Crystal record: Fe9Al7In5 (P1)

Fe9Al7In5 was built from Fe3Al4 (C2/m; itself a constructed crystal) by replacing 41.7% of the Al by In in an ordered pattern.

PBEsol: plane-wave DFT, gave the structure
HSE06: hybrid DFT, at the PBEsol geometry

Computing times, on virtual CPUs of a shared AMD EPYC server
Method | k-points | One run
PBEsol | 5×5×4 | 4.5 min on 2 CPUs
r2SCAN | 5×5×4 | 2.7 min on 4 CPUs
HSE06 | 5×5×4 | 4.3 min on 16 CPUs
HSE03 | 5×5×4 | 4.3 min on 16 CPUs
One run is the wall time to compute the 21-atom cell from scratch, at fixed geometry with those k-points, plus any analysis of its bands, orbitals and charges, which differs between methods.

HSE06 tends to make a metal's bands too wide and its moments too large, so a GGA is often nearer to measurement. Bulk Fe9Al7In5 was computed with parallel spins. At its relaxed geometry under PBEsol, one antiparallel start ends about 60 meV per magnetic atom higher, and no other order was tried.

Property | Method and value
Formation energy (eV/atom) | PBEsol gives −0.089
Spin moment per atom (μB) | PBEsol gives 0.81, HSE06 gives 1.03
Volume per atom (Å³) | PBEsol gives 14.72

It has no band gap in PBEsol, and the states at the Fermi level are mainly Fe d. It has none in HSE06 or HSE03 either.

At 0 K, the machine-learned potential PET-OMat-S finds no imaginary vibration at the zone centre. Its PBEsol energy of mixing from Fe3Al4 and Fe3In4 in the C2/m structure is +59 meV/atom.

The crystal is triclinic (P1). Its primitive cell in fractional coordinates:
a, b, c = 6.349, 6.501, 7.974 Å; α, β, γ = 100.37°, 102.19°, 75.81°
Al 0.0387 0.0483 0.3449
Al 0.1969 0.5971 0.8497
Al 0.5965 0.1784 0.8444
Al 0.4016 0.8204 0.158
Al 0.8329 0.4582 0.5507
Al 0.1636 0.5299 0.446
Al 0.5431 0.1715 0.4349
In 0.9536 0.9468 0.651
In 0.2775 0.2845 0.0921
In 0.7282 0.7163 0.9051
In 0.8039 0.4009 0.1507
In 0.4515 0.8447 0.5575
Fe 0.0072 0.9946 0.006
Fe 0.2214 0.2416 0.645
Fe 0.7773 0.7776 0.3488
Fe 0.4922 0.5152 0.3303
Fe 0.4993 0.4741 0.6712
Fe 0.9389 0.3244 0.8349
Fe 0.0721 0.6851 0.1664
Fe 0.6741 0.0422 0.1488
Fe 0.3293 0.9483 0.8637